Relaxed structures: amorphous Ti0.7Sr0.3O1.7 on 4H-SiC

The learned potential PET-MAD made the insulator by melting and quenching. DFT then relaxed each cell, the stacks only partly.

A periodic stack with two interfaces, and hydrogen caps where the channel is cut (C120H24O73Si120Sr11Ti25), relaxed in r2SCAN:
373
Lattice="9.2284 5.328 0 -9.2284 5.328 0 0 0 45.4862" pbc="T T T"
Si 1.536 2.642 0.045
Si 4.58 2.647 0.012
Si -1.498 2.661 0.017
Si -6.147 5.313 0.017
Si 3.077 5.301 0.023
Si 1.522 7.94 0.004
Si 0.004 5.318 0.212
C -4.572 4.451 0.547
C -3.067 7.096 0.532
C 6.152 7.093 0.513
C 4.607 4.417 0.609
C 3.103 7.1 0.574
C 1.544 9.739 0.577
C -1.525 9.765 0.624
C 0.008 1.782 0.657
C -1.539 4.422 0.677
C 1.557 4.417 0.68
C -6.158 7.079 0.657
C 0.005 7.1 0.7
Si -0.001 1.776 2.525
Si -4.601 4.442 2.482
Si -1.548 4.435 2.543
Si 1.546 4.43 2.549
Si 4.615 4.435 2.505
Si 7.692 4.44 2.494
Si -6.154 7.098 2.532
Si -3.075 7.099 2.479
Si 0 7.113 2.549
Si 3.086 7.106 2.493
Si 6.15 7.1 2.466
Si 1.536 9.759 2.493
C -1.538 0.888 3.142
C 1.538 0.888 3.142
C -6.152 3.552 3.142
C -3.076 3.552 3.142
C 0 3.552 3.142
C 3.076 3.552 3.142
C 6.152 3.552 3.142
C -4.614 6.216 3.142
C -1.538 6.216 3.142
C 1.538 6.216 3.142
C 4.614 6.216 3.142
C 0 8.88 3.142
Si -1.538 0.888 5.036
Si 1.538 0.888 5.036
Si -6.152 3.552 5.036
Si -3.076 3.552 5.036
Si 0 3.552 5.036
Si 3.076 3.552 5.036
Si 6.152 3.552 5.036
Si -4.614 6.216 5.036
Si -1.538 6.216 5.036
Si 1.538 6.216 5.036
Si 4.614 6.216 5.036
Si 0 8.88 5.036
C -3.076 1.776 5.666
C 0 1.776 5.666
C 3.076 1.776 5.666
C -7.69 4.44 5.666
C -4.614 4.44 5.666
C -1.538 4.44 5.666
C 1.538 4.44 5.666
C 4.614 4.44 5.666
C 7.69 4.44 5.666
C -3.076 7.104 5.666
C 0 7.104 5.666
C 3.076 7.104 5.666
Si -3.076 1.776 7.554
Si 0 1.776 7.554
Si 3.076 1.776 7.554
Si -7.69 4.44 7.554
Si -4.614 4.44 7.554
Si -1.538 4.44 7.554
Si 1.538 4.44 7.554
Si 4.614 4.44 7.554
Si 7.69 4.44 7.554
Si -3.076 7.104 7.554
Si 0 7.104 7.554
Si 3.076 7.104 7.554
C 0 0 8.178
C -4.614 2.664 8.178
C -1.538 2.664 8.178
C 1.538 2.664 8.178
C 4.614 2.664 8.178
C -6.152 5.328 8.178
C -3.076 5.328 8.178
C 0 5.328 8.178
C 3.076 5.328 8.178
C 6.152 5.328 8.178
C -1.538 7.992 8.178
C 1.538 7.992 8.178
Si 0 0 10.071
Si -4.614 2.664 10.071
Si -1.538 2.664 10.071
Si 1.538 2.664 10.071
Si 4.614 2.664 10.071
Si -6.152 5.328 10.071
Si -3.076 5.328 10.071
Si 0 5.328 10.071
Si 3.076 5.328 10.071
Si 6.152 5.328 10.071
Si -1.538 7.992 10.071
Si 1.538 7.992 10.071
C -3.076 1.776 10.702
C 0 1.776 10.702
C 3.076 1.776 10.702
C -7.69 4.44 10.702
C -4.614 4.44 10.702
C -1.538 4.44 10.702
C 1.538 4.44 10.702
C 4.614 4.44 10.702
C 7.69 4.44 10.702
C -3.076 7.104 10.702
C 0 7.104 10.702
C 3.076 7.104 10.702
H -3.076 1.776 11.772
H 0 1.776 11.772
H 3.076 1.776 11.772
H -7.69 4.44 11.772
H -4.614 4.44 11.772
H -1.538 4.44 11.772
H 1.538 4.44 11.772
H 4.614 4.44 11.772
H 7.69 4.44 11.772
H -3.076 7.104 11.772
H 0 7.104 11.772
H 3.076 7.104 11.772
H -3.076 1.776 15.632
H 0 1.776 15.632
H 3.076 1.776 15.632
H -7.69 4.44 15.632
H -4.614 4.44 15.632
H -1.538 4.44 15.632
H 1.538 4.44 15.632
H 4.614 4.44 15.632
H 7.69 4.44 15.632
H -3.076 7.104 15.632
H 0 7.104 15.632
H 3.076 7.104 15.632
C -3.076 1.776 16.702
C 0 1.776 16.702
C 3.076 1.776 16.702
C -7.69 4.44 16.702
C -4.614 4.44 16.702
C -1.538 4.44 16.702
C 1.538 4.44 16.702
C 4.614 4.44 16.702
C 7.69 4.44 16.702
C -3.076 7.104 16.702
C 0 7.104 16.702
C 3.076 7.104 16.702
Si 0 0 17.333
Si -4.614 2.664 17.333
Si -1.538 2.664 17.333
Si 1.538 2.664 17.333
Si 4.614 2.664 17.333
Si -6.152 5.328 17.333
Si -3.076 5.328 17.333
Si 0 5.328 17.333
Si 3.076 5.328 17.333
Si 6.152 5.328 17.333
Si -1.538 7.992 17.333
Si 1.538 7.992 17.333
C 0 0 19.227
C -4.614 2.664 19.227
C -1.538 2.664 19.227
C 1.538 2.664 19.227
C 4.614 2.664 19.227
C -6.152 5.328 19.227
C -3.076 5.328 19.227
C 0 5.328 19.227
C 3.076 5.328 19.227
C 6.152 5.328 19.227
C -1.538 7.992 19.227
C 1.538 7.992 19.227
Si -3.076 1.776 19.85
Si 0 1.776 19.85
Si 3.076 1.776 19.85
Si -7.69 4.44 19.85
Si -4.614 4.44 19.85
Si -1.538 4.44 19.85
Si 1.538 4.44 19.85
Si 4.614 4.44 19.85
Si 7.69 4.44 19.85
Si -3.076 7.104 19.85
Si 0 7.104 19.85
Si 3.076 7.104 19.85
C -3.076 1.776 21.738
C 0 1.776 21.738
C 3.076 1.776 21.738
C -7.69 4.44 21.738
C -4.614 4.44 21.738
C -1.538 4.44 21.738
C 1.538 4.44 21.738
C 4.614 4.44 21.738
C 7.69 4.44 21.738
C -3.076 7.104 21.738
C 0 7.104 21.738
C 3.076 7.104 21.738
Si -1.538 0.888 22.369
Si 1.538 0.888 22.369
Si -6.152 3.552 22.369
Si -3.076 3.552 22.369
Si 0 3.552 22.369
Si 3.076 3.552 22.369
Si 6.152 3.552 22.369
Si -4.614 6.216 22.369
Si -1.538 6.216 22.369
Si 1.538 6.216 22.369
Si 4.614 6.216 22.369
Si 0 8.88 22.369
C -1.538 0.888 24.262
C 1.538 0.888 24.262
C -6.152 3.552 24.262
C -3.076 3.552 24.262
C 0 3.552 24.262
C 3.076 3.552 24.262
C 6.152 3.552 24.262
C -4.614 6.216 24.262
C -1.538 6.216 24.262
C 1.538 6.216 24.262
C 4.614 6.216 24.262
C 0 8.88 24.262
Si -3.079 1.78 24.88
Si 0.002 1.778 24.877
Si -7.695 4.442 24.917
Si -4.613 4.438 24.89
Si -1.541 4.444 24.904
Si 1.537 4.439 24.884
Si 4.613 4.438 24.896
Si 7.684 4.437 24.883
Si -6.143 7.107 24.904
Si -3.082 7.108 24.904
Si -0.002 7.093 24.909
Si 3.075 7.104 24.895
C 0.001 1.788 26.75
C -3.086 1.79 26.761
C 3.098 1.789 26.802
C -4.62 4.436 26.762
C 1.538 4.432 26.76
C 7.666 4.436 26.762
C -1.553 4.451 26.807
C 4.604 4.453 26.807
C -3.09 7.122 26.79
C -0.007 7.075 26.817
C 3.069 7.106 26.795
C 1.516 9.78 26.856
Si -4.619 2.68 27.402
Si -1.54 2.67 27.355
Si 1.545 2.655 27.38
Si -6.125 5.34 27.412
Si -3.105 5.348 27.432
Si 3.053 5.323 27.379
Si 6.142 5.352 27.369
Si 9.163 5.359 27.39
Si -1.546 7.984 27.398
Si 1.519 7.974 27.425
Si 4.629 2.691 27.481
Si 0.006 5.275 27.459
O -1.543 2.562 29.001
O 1.546 2.685 29.019
O -6.023 5.393 29.037
O -3.207 5.427 29.032
O 6.136 5.449 29.037
O 8.901 5.486 29.015
O -1.52 8.014 29.029
O 0.108 5.04 29.09
O 2.993 5.276 29.062
O 1.539 7.888 29.067
O 4.582 7.983 29.056
O 4.669 2.829 29.16
Ti -1.749 1.067 30.041
Ti 1.307 3.989 30.279
Ti 4.411 4.492 30.412
Ti -4.769 6.067 30.382
Ti 2.387 6.816 30.392
Sr -7.883 4.688 30.539
Ti -2.208 8.226 30.707
Ti -4.425 2.762 30.866
Sr -1.762 4.846 30.918
O 4.145 6.192 31.075
O -2.666 2.217 31.272
O 3.03 3.783 31.264
O -4.187 4.481 31.262
O 1.3 5.785 31.32
O -3.217 6.896 31.285
O 6.135 4.402 31.373
O 2.891 8.258 31.371
O 0.141 3.341 31.469
O -6.121 6.252 31.463
O -0.659 0.63 31.61
O -0.824 8.451 31.834
Ti -0.842 2.224 32.914
Ti 7.752 4.657 32.957
O -1.794 3.735 33.59
Sr 1.594 4.75 33.611
Sr -6.87 5.995 33.695
O -0.564 6.124 33.759
O 7.374 6.258 33.827
O 0.594 2.29 33.898
O 0.121 9.71 33.898
O -2.536 9.032 34.244
Ti 0.157 7.79 34.342
O -3.178 6.083 34.403
O 1.823 7.347 34.534
O 3.705 2.524 34.786
Ti -1.656 5.056 34.769
Ti -3.699 7.726 34.858
O -0.016 4.564 35.808
O -6.242 5.552 35.933
Sr 7.727 5.376 36.116
O -0.333 7.953 36.055
Ti -5.745 7.045 36.652
O -3.836 7.531 36.674
Sr 2.15 8.654 36.709
O -2.494 5.007 36.805
Ti 0.388 3.405 37.132
O 2.164 2.888 37.242
O -0.831 2.183 37.456
O -4.786 3.348 37.485
O -8.578 5.117 37.512
O 5.547 5.811 37.705
Sr -1.487 7.038 37.901
Ti -3.648 4.631 38.074
O -1.711 9.462 38.314
O -5.454 5.935 38.415
Ti 4.863 7.122 38.627
O 2.931 7.026 38.795
O 0.134 4.081 38.884
O -2.859 3.078 38.964
Ti -0.128 10.159 38.994
Ti -1.107 2.785 39.489
Ti 6.022 4.518 39.486
O -3.18 5.987 39.478
O 4.767 3.165 39.553
O 0.791 8.698 39.707
Ti -4.85 6.704 39.916
O -0.583 1.095 39.958
Sr 2.36 4.508 40
O 5.112 5.966 40.18
Ti 2.499 8.036 40.346
O -4.911 3.156 40.787
O 7.034 4.148 40.908
O 2.857 2.327 41.161
O -1.604 3.39 41.238
O 2.214 6.622 41.371
O -6.948 4.116 41.716
O -4.737 5.867 41.685
O 0.377 4.961 41.793
Sr 6.235 6.746 42.236
Ti -5.27 4.176 42.321
Sr -0.05 9.287 42.32
Sr -3.031 7.67 42.376
Ti -1.149 4.306 42.779
Ti 2.941 1.782 42.889
Ti 1.466 6 42.993
O -4.666 2.893 43.691
O -2.68 5.235 43.693
O 4.363 2.568 43.827
O -1.386 2.818 43.846
O 6.084 5.093 43.805
O 2.87 5.265 43.85
O -6.1 5.406 43.834
O 1.418 7.682 43.839
O 0.012 0.2 43.865
O 1.649 2.586 43.866
O -1.349 7.957 43.854
O 0.019 5.287 44.064
Si -0.007 0.027 45.441
Si -4.61 2.693 45.365
Si -2.989 5.312 45.373
Si 6.162 5.261 45.391
Si -1.49 8.002 45.458

A periodic stack with two interfaces, and hydrogen caps where the channel is cut (C120H24O73Si120Sr11Ti25), relaxed in r2SCAN:
373
Lattice="9.2284 5.328 0 -9.2284 5.328 0 0 0 44.9638" pbc="T T T"
Si -1.539 2.679 0.026
Si 1.546 2.692 0.006
Si -9.21 5.321 0.05
Si 0.008 5.324 0.044
Si 3.082 5.318 0.015
Si 6.181 5.335 0.015
Si -1.514 7.964 0
Si 1.531 7.973 0.053
C -3.08 1.787 0.609
C 0.001 1.776 0.618
C 3.081 1.78 0.591
C -4.614 4.44 0.577
C -1.523 4.432 0.647
C 4.636 4.445 0.589
C -3.059 7.088 0.603
C 3.072 7.094 0.645
C -1.525 9.758 0.62
C 1.537 9.756 0.643
C 1.548 4.451 0.656
C 0.008 7.089 0.665
Si -3.08 1.779 2.509
Si 0.001 1.776 2.516
Si -4.614 4.442 2.491
Si -1.535 4.438 2.525
Si 1.542 4.444 2.526
Si 4.619 4.44 2.494
Si -6.148 7.105 2.488
Si -3.074 7.099 2.492
Si 0.001 7.098 2.531
Si 3.075 7.1 2.521
Si -1.537 9.763 2.516
Si 1.536 9.766 2.526
C -1.538 0.888 3.142
C 1.538 0.888 3.142
C -6.152 3.552 3.142
C -3.076 3.552 3.142
C 0 3.552 3.142
C 3.076 3.552 3.142
C 6.152 3.552 3.142
C -4.614 6.216 3.142
C -1.538 6.216 3.142
C 1.538 6.216 3.142
C 4.614 6.216 3.142
C 0 8.88 3.142
Si -1.538 0.888 5.036
Si 1.538 0.888 5.036
Si -6.152 3.552 5.036
Si -3.076 3.552 5.036
Si 0 3.552 5.036
Si 3.076 3.552 5.036
Si 6.152 3.552 5.036
Si -4.614 6.216 5.036
Si -1.538 6.216 5.036
Si 1.538 6.216 5.036
Si 4.614 6.216 5.036
Si 0 8.88 5.036
C -3.076 1.776 5.666
C 0 1.776 5.666
C 3.076 1.776 5.666
C -7.69 4.44 5.666
C -4.614 4.44 5.666
C -1.538 4.44 5.666
C 1.538 4.44 5.666
C 4.614 4.44 5.666
C 7.69 4.44 5.666
C -3.076 7.104 5.666
C 0 7.104 5.666
C 3.076 7.104 5.666
Si -3.076 1.776 7.554
Si 0 1.776 7.554
Si 3.076 1.776 7.554
Si -7.69 4.44 7.554
Si -4.614 4.44 7.554
Si -1.538 4.44 7.554
Si 1.538 4.44 7.554
Si 4.614 4.44 7.554
Si 7.69 4.44 7.554
Si -3.076 7.104 7.554
Si 0 7.104 7.554
Si 3.076 7.104 7.554
C 0 0 8.178
C -4.614 2.664 8.178
C -1.538 2.664 8.178
C 1.538 2.664 8.178
C 4.614 2.664 8.178
C -6.152 5.328 8.178
C -3.076 5.328 8.178
C 0 5.328 8.178
C 3.076 5.328 8.178
C 6.152 5.328 8.178
C -1.538 7.992 8.178
C 1.538 7.992 8.178
Si 0 0 10.071
Si -4.614 2.664 10.071
Si -1.538 2.664 10.071
Si 1.538 2.664 10.071
Si 4.614 2.664 10.071
Si -6.152 5.328 10.071
Si -3.076 5.328 10.071
Si 0 5.328 10.071
Si 3.076 5.328 10.071
Si 6.152 5.328 10.071
Si -1.538 7.992 10.071
Si 1.538 7.992 10.071
C -3.076 1.776 10.702
C 0 1.776 10.702
C 3.076 1.776 10.702
C -7.69 4.44 10.702
C -4.614 4.44 10.702
C -1.538 4.44 10.702
C 1.538 4.44 10.702
C 4.614 4.44 10.702
C 7.69 4.44 10.702
C -3.076 7.104 10.702
C 0 7.104 10.702
C 3.076 7.104 10.702
H -3.076 1.776 11.772
H 0 1.776 11.772
H 3.076 1.776 11.772
H -7.69 4.44 11.772
H -4.614 4.44 11.772
H -1.538 4.44 11.772
H 1.538 4.44 11.772
H 4.614 4.44 11.772
H 7.69 4.44 11.772
H -3.076 7.104 11.772
H 0 7.104 11.772
H 3.076 7.104 11.772
H -3.076 1.776 15.632
H 0 1.776 15.632
H 3.076 1.776 15.632
H -7.69 4.44 15.632
H -4.614 4.44 15.632
H -1.538 4.44 15.632
H 1.538 4.44 15.632
H 4.614 4.44 15.632
H 7.69 4.44 15.632
H -3.076 7.104 15.632
H 0 7.104 15.632
H 3.076 7.104 15.632
C -3.076 1.776 16.702
C 0 1.776 16.702
C 3.076 1.776 16.702
C -7.69 4.44 16.702
C -4.614 4.44 16.702
C -1.538 4.44 16.702
C 1.538 4.44 16.702
C 4.614 4.44 16.702
C 7.69 4.44 16.702
C -3.076 7.104 16.702
C 0 7.104 16.702
C 3.076 7.104 16.702
Si 0 0 17.333
Si -4.614 2.664 17.333
Si -1.538 2.664 17.333
Si 1.538 2.664 17.333
Si 4.614 2.664 17.333
Si -6.152 5.328 17.333
Si -3.076 5.328 17.333
Si 0 5.328 17.333
Si 3.076 5.328 17.333
Si 6.152 5.328 17.333
Si -1.538 7.992 17.333
Si 1.538 7.992 17.333
C 0 0 19.227
C -4.614 2.664 19.227
C -1.538 2.664 19.227
C 1.538 2.664 19.227
C 4.614 2.664 19.227
C -6.152 5.328 19.227
C -3.076 5.328 19.227
C 0 5.328 19.227
C 3.076 5.328 19.227
C 6.152 5.328 19.227
C -1.538 7.992 19.227
C 1.538 7.992 19.227
Si -3.076 1.776 19.85
Si 0 1.776 19.85
Si 3.076 1.776 19.85
Si -7.69 4.44 19.85
Si -4.614 4.44 19.85
Si -1.538 4.44 19.85
Si 1.538 4.44 19.85
Si 4.614 4.44 19.85
Si 7.69 4.44 19.85
Si -3.076 7.104 19.85
Si 0 7.104 19.85
Si 3.076 7.104 19.85
C -3.076 1.776 21.738
C 0 1.776 21.738
C 3.076 1.776 21.738
C -7.69 4.44 21.738
C -4.614 4.44 21.738
C -1.538 4.44 21.738
C 1.538 4.44 21.738
C 4.614 4.44 21.738
C 7.69 4.44 21.738
C -3.076 7.104 21.738
C 0 7.104 21.738
C 3.076 7.104 21.738
Si -1.538 0.888 22.369
Si 1.538 0.888 22.369
Si -6.152 3.552 22.369
Si -3.076 3.552 22.369
Si 0 3.552 22.369
Si 3.076 3.552 22.369
Si 6.152 3.552 22.369
Si -4.614 6.216 22.369
Si -1.538 6.216 22.369
Si 1.538 6.216 22.369
Si 4.614 6.216 22.369
Si 0 8.88 22.369
C -1.538 0.888 24.262
C 1.538 0.888 24.262
C -6.152 3.552 24.262
C -3.076 3.552 24.262
C 0 3.552 24.262
C 3.076 3.552 24.262
C 6.152 3.552 24.262
C -4.614 6.216 24.262
C -1.538 6.216 24.262
C 1.538 6.216 24.262
C 4.614 6.216 24.262
C 0 8.88 24.262
Si -0.003 1.765 24.916
Si 3.074 1.778 24.873
Si -4.615 4.446 24.861
Si -1.541 4.443 24.877
Si 1.531 4.432 24.874
Si 4.618 4.448 24.912
Si 7.694 4.445 24.916
Si -3.078 7.101 24.879
Si 0.002 7.098 24.893
Si 3.074 7.097 24.9
Si 6.148 7.104 24.897
Si 1.538 9.766 24.887
C 3.067 1.784 26.75
C 1.503 4.408 26.744
C -4.629 4.468 26.722
C -1.552 4.454 26.75
C -3.095 1.794 26.778
C 4.617 4.461 26.828
C -3.087 7.101 26.767
C -0.002 7.088 26.794
C 3.065 7.083 26.809
C -1.528 9.77 26.828
C 1.55 9.758 26.773
C -0.016 1.744 26.851
Si -6.153 5.34 27.347
Si 1.531 2.645 27.399
Si -4.632 2.716 27.359
Si -1.569 2.688 27.382
Si 4.613 2.674 27.356
Si -3.098 5.323 27.369
Si -0.013 5.3 27.393
Si 3.012 5.28 27.393
Si -1.55 7.98 27.366
Si 1.531 7.986 27.409
Si 6.178 5.367 27.508
Si 0.038 10.6 27.488
O -1.604 2.86 29.007
O -4.719 2.961 28.967
O -0.021 5.14 29.049
O -3.138 5.23 29.024
O 2.765 5.152 29.02
O -6.117 5.438 29.02
O -4.669 7.943 29.006
O -1.586 7.906 28.994
O 1.486 8.081 29.046
O 1.645 2.622 29.064
O 6.261 5.525 29.109
O 0.243 10.459 29.152
Ti -5.915 7.22 30.057
Ti -1.723 4.367 30.192
Ti -4.733 4.416 30.293
Ti 1.418 4.391 30.281
Sr 4.359 6.317 30.309
Ti 1.256 9.287 30.418
Sr -1.011 1.206 30.694
Ti -1.697 7.693 30.746
O -3.225 3.693 31.1
O 3.004 8.874 31.081
O -0.221 3.722 31.153
O -1.649 5.985 31.238
O -5.122 6.057 31.195
O 2.663 3.157 31.283
O -0.055 8.347 31.411
O -3.212 8.417 31.399
O 1.923 5.55 31.59
O -8.295 5.254 32.001
O 4.671 5.373 32.435
O 7.431 5.148 32.49
Ti 5.88 4.041 32.918
Ti 3.022 4.377 32.923
Sr -0.379 5.297 33.215
Ti -0.277 9.645 33.179
Sr 3.231 7.785 33.332
O 4.273 3.144 33.569
Sr -6.461 6.468 33.666
O 1.496 3.849 33.802
O -1.79 8.351 33.845
O -4.969 4.558 33.874
O 1.098 8.487 34.291
O 3.032 5.665 34.396
O -3.644 2.159 34.684
O -0.447 10.355 34.842
O -2.182 4.737 34.899
Ti -3.952 3.972 35.149
O 5.826 4.654 35.548
Ti 1.945 4.719 35.59
Ti -1.882 9.023 35.614
O 0.308 5.597 35.781
O 2.249 2.895 35.981
O -7.158 5.456 35.996
Ti 0.975 9.314 35.954
Ti 4.808 6.44 36.052
O 3.861 8.251 36.194
Ti -1.521 5.671 36.311
O -2.381 7.364 36.467
O -4.335 5.242 36.615
O 3.226 5.342 36.846
O -0.621 9.172 36.971
Sr 4.467 3.118 37.063
Ti 1.617 1.698 37.318
Ti -5.739 4.39 37.444
O 5.598 6.601 37.56
O 1.786 8.698 37.594
O -0.041 1.458 37.776
O -1.652 4.8 37.807
O -6.516 5.878 38.427
O 2.221 2.927 38.58
Sr -1.963 2.527 38.887
O -4.872 3.601 38.925
Sr 2.862 6.729 38.888
Sr 0.184 10.081 39.163
Sr -2.838 6.237 39.35
O -4.472 8.016 39.437
Ti 3.096 2.011 39.93
O -4.918 5.767 40.616
Ti -4.732 4.06 40.708
O -2.839 3.928 40.81
O 7.611 6.059 40.755
O -7.634 5.96 40.902
O 4.223 6.463 40.904
O 2.747 3.425 41.086
O -0.11 3.753 41.23
O -1.324 6.238 41.192
O 2.839 8.729 41.25
O 0.198 8.809 41.206
O 1.506 6.188 41.352
Sr 5.075 4.154 41.594
Ti 1.412 4.22 42.072
Ti -1.614 4.607 42.066
Ti -7.612 4.692 42.1
Ti -0.041 7.281 42.125
Ti 3.15 6.968 42.198
Ti -1.427 0.969 42.451
O 0.024 0.052 43.308
O -1.545 2.666 43.296
O -2.864 5.148 43.328
O -6.369 5.243 43.333
O -0.021 5.327 43.339
O 3.017 5.343 43.312
O 6.406 5.438 43.308
O 4.431 7.847 43.312
O -1.295 7.928 43.349
O -4.498 8.015 43.295
O 1.431 2.896 43.366
O 1.497 7.947 43.358
Si -3.052 5.314 44.944
Si -4.585 7.979 44.866
Si 4.586 7.982 44.936
Si -6.166 5.33 44.952
